Relaxed structures from a DFT study of the gas-phase ligand exchange Ga(CH3)3 + BH3 → GaH(CH3)2 + BH2CH3

They can include metastable forms and fragments. Learned potentials proposed many of the starting structures.

The products' complex (1 B, 3 C, 1 Ga and 12 H atoms, singlet), relaxed in ωB97X-D3(BJ):
17
pbc="F F F"
Ga -0.472 -0.546 0.449
C 1.027 -1.108 1.572
H 0.804 -0.925 2.636
H 1.212 -2.188 1.456
H 1.949 -0.568 1.313
C 1.503 1.591 -1.262
H 1.495 2.685 -1.127
H 1.883 1.401 -2.28
H 2.243 1.179 -0.556
C -2.346 -1.101 0.439
H -2.907 -0.574 -0.346
H -2.82 -0.887 1.41
H -2.431 -2.185 0.261
B 0.036 0.983 -1.08
H -0.867 1.349 -1.789
H 0.074 -0.308 -1.227
H -0.383 1.202 0.132

An intermediate (1 B, 3 C, 1 Ga and 12 H atoms, singlet), relaxed in ωB97X-D3(BJ):
17
pbc="F F F"
Ga -0.512 -0.286 -0.183
C 0.014 -1.956 -1.054
H 0.796 -2.473 -0.479
H 0.398 -1.762 -2.068
H -0.849 -2.634 -1.152
C -1.869 1.038 -0.657
H -2.875 0.646 -0.439
H -1.728 1.96 -0.075
H -1.833 1.284 -1.729
C 1.503 0.674 0.257
H 2.184 -0.139 -0.028
H 1.083 1.102 -0.683
H 2.11 1.517 0.619
B 0.601 0.375 1.647
H 0.06 1.372 2.062
H -0.375 -0.492 1.531
H 1.292 -0.224 2.431
